Relaxed structures: P63/mmc Mg(10-10) on Fm-3m InTe(100)

6 cells of Mg(10-10) on 5 of InTe(100), with [1-210] along [001]; the film is strained by −1.4% and −1.4% in the plane and +0.9% along its normal. The learned potential PET-MAD placed the film on the substrate, for up to three pairs of terminations. DFT then relaxed up to 6 Å on each side of the interface, with the rest of the substrate held and the rest of the film rigid, and the same atoms of each slab alone.

The interface (In20Mg60Te20), relaxed in r2SCAN+rVV10:
100
Lattice="4.3823 4.3823 0 -13.1468 8.7645 0 0 0 38.4" pbc="T T F"
Te -4.385 4.377 7.412
Te -0.003 4.377 7.412
Te 4.38 4.377 7.412
Te -8.767 8.76 7.412
Te -4.385 8.76 7.412
In -2.194 2.183 7.696
In -6.577 6.565 7.696
In -2.194 6.565 7.696
In -10.959 10.947 7.696
In -6.576 10.947 7.696
In -4.381 4.377 10.524
In 0.001 4.377 10.524
In -8.763 8.759 10.524
In -4.381 8.759 10.524
In -8.763 13.142 10.524
Te -2.191 2.188 10.708
Te -6.574 6.57 10.708
Te -2.191 6.57 10.708
Te -10.956 10.952 10.708
Te -6.574 10.952 10.708
In -2.125 2.15 13.736
Te 4.329 4.329 13.703
Te 0.012 4.386 13.742
Te -8.756 8.769 13.739
In -6.615 11.019 13.737
In -6.516 6.568 13.806
In -2.195 6.627 13.804
Te -4.361 8.806 13.848
Te -4.34 4.4 13.856
In -11.017 10.89 14.195
In 0.122 4.422 16.657
In -8.74 8.88 16.654
Te -2.21 2.328 16.786
In -4.237 4.376 16.849
In -4.386 8.904 16.842
Te -6.444 10.92 16.784
Te -2.048 6.576 16.953
Te -6.582 6.713 16.962
In 1.524 1.525 17.213
Te 3.615 3.613 17.951
Mg -6.46 4.494 18.982
Mg -4.274 6.69 18.976
Mg -0.583 3.045 19.188
Mg 1.601 5.238 19.218
Mg -10.108 8.183 19.186
Mg -7.913 10.364 19.219
Mg -1.334 5.962 20.005
Mg -7.194 7.433 20.005
Mg -4.972 9.598 20.046
Mg -3.55 3.798 20.05
Mg 2.339 2.342 20.209
Mg 0.258 0.263 20.297
Mg -5.342 5.645 21.814
Mg -3.13 7.807 21.817
Mg -1.689 1.998 21.926
Mg 0.51 4.174 21.937
Mg -8.974 9.279 21.936
Mg -6.773 11.466 21.925
Mg -2.427 4.912 22.843
Mg -8.245 6.345 22.842
Mg -0.24 7.108 22.849
Mg -6.041 8.531 22.846
Mg 3.447 3.452 22.903
Mg 1.257 1.265 22.965
Mg -0.577 3.081 24.719
Mg -6.42 4.542 24.719
Mg 1.614 5.273 24.719
Mg -4.229 6.733 24.719
Mg -10.072 8.194 24.719
Mg -7.881 10.385 24.719
Mg 0.152 0.159 25.654
Mg 2.343 2.35 25.654
Mg -3.5 3.811 25.654
Mg -1.309 6.002 25.654
Mg -7.152 7.463 25.654
Mg -4.961 9.654 25.654
Mg -1.671 1.986 27.491
Mg 0.52 4.177 27.491
Mg -5.323 5.638 27.491
Mg -3.132 7.829 27.491
Mg -8.975 9.29 27.491
Mg -6.784 11.481 27.491
Mg 1.249 1.254 28.388
Mg 3.44 3.445 28.388
Mg -2.403 4.906 28.388
Mg -8.246 6.367 28.388
Mg -0.212 7.097 28.388
Mg -6.055 8.558 28.388
Mg -0.577 3.076 30.289
Mg -6.42 4.537 30.289
Mg 1.614 5.267 30.289
Mg -4.229 6.728 30.289
Mg -10.072 8.189 30.289
Mg -7.881 10.38 30.289
Mg 0.155 0.155 31.105
Mg 2.346 2.346 31.105
Mg -3.497 3.807 31.105
Mg -1.306 5.998 31.105
Mg -7.149 7.459 31.105
Mg -4.958 9.65 31.105

The strained slab of P63/mmc Mg(10-10) alone (Mg60), relaxed in r2SCAN+rVV10:
60
Lattice="4.3823 4.3823 0 -13.1468 8.7645 0 0 0 25.6" pbc="T T F"
Mg -0.581 3.08 6.811
Mg -6.424 4.541 6.814
Mg 1.61 5.271 6.811
Mg -4.233 6.732 6.814
Mg -10.077 8.193 6.811
Mg -7.886 10.384 6.812
Mg 0.148 0.158 7.642
Mg 2.34 2.349 7.639
Mg -3.503 3.81 7.639
Mg -1.312 6.002 7.639
Mg -7.155 7.463 7.639
Mg -4.964 9.654 7.639
Mg -1.679 1.986 9.561
Mg 0.513 4.176 9.56
Mg -5.33 5.638 9.562
Mg -3.139 7.829 9.562
Mg -8.982 9.289 9.561
Mg -6.791 11.48 9.561
Mg 1.243 1.255 10.464
Mg 3.434 3.447 10.464
Mg -2.408 4.908 10.464
Mg -8.252 6.369 10.464
Mg -0.217 7.099 10.464
Mg -6.061 8.56 10.464
Mg -0.584 3.081 12.332
Mg -6.427 4.542 12.332
Mg 1.607 5.272 12.332
Mg -4.236 6.733 12.332
Mg -10.079 8.194 12.332
Mg -7.888 10.385 12.332
Mg 0.145 0.159 13.268
Mg 2.336 2.35 13.268
Mg -3.507 3.811 13.268
Mg -1.315 6.002 13.268
Mg -7.159 7.463 13.268
Mg -4.967 9.654 13.268
Mg -1.678 1.986 15.104
Mg 0.513 4.177 15.104
Mg -5.33 5.638 15.104
Mg -3.139 7.829 15.104
Mg -8.982 9.29 15.104
Mg -6.791 11.481 15.104
Mg 1.242 1.254 16.001
Mg 3.433 3.445 16.001
Mg -2.41 4.906 16.001
Mg -8.253 6.367 16.001
Mg -0.218 7.097 16.001
Mg -6.062 8.558 16.001
Mg -0.583 3.076 17.902
Mg -6.426 4.537 17.902
Mg 1.608 5.267 17.902
Mg -4.235 6.728 17.902
Mg -10.078 8.188 17.902
Mg -7.887 10.38 17.902
Mg 0.148 0.155 18.718
Mg 2.339 2.346 18.718
Mg -3.504 3.807 18.718
Mg -1.313 5.998 18.718
Mg -7.156 7.459 18.718
Mg -4.964 9.65 18.718
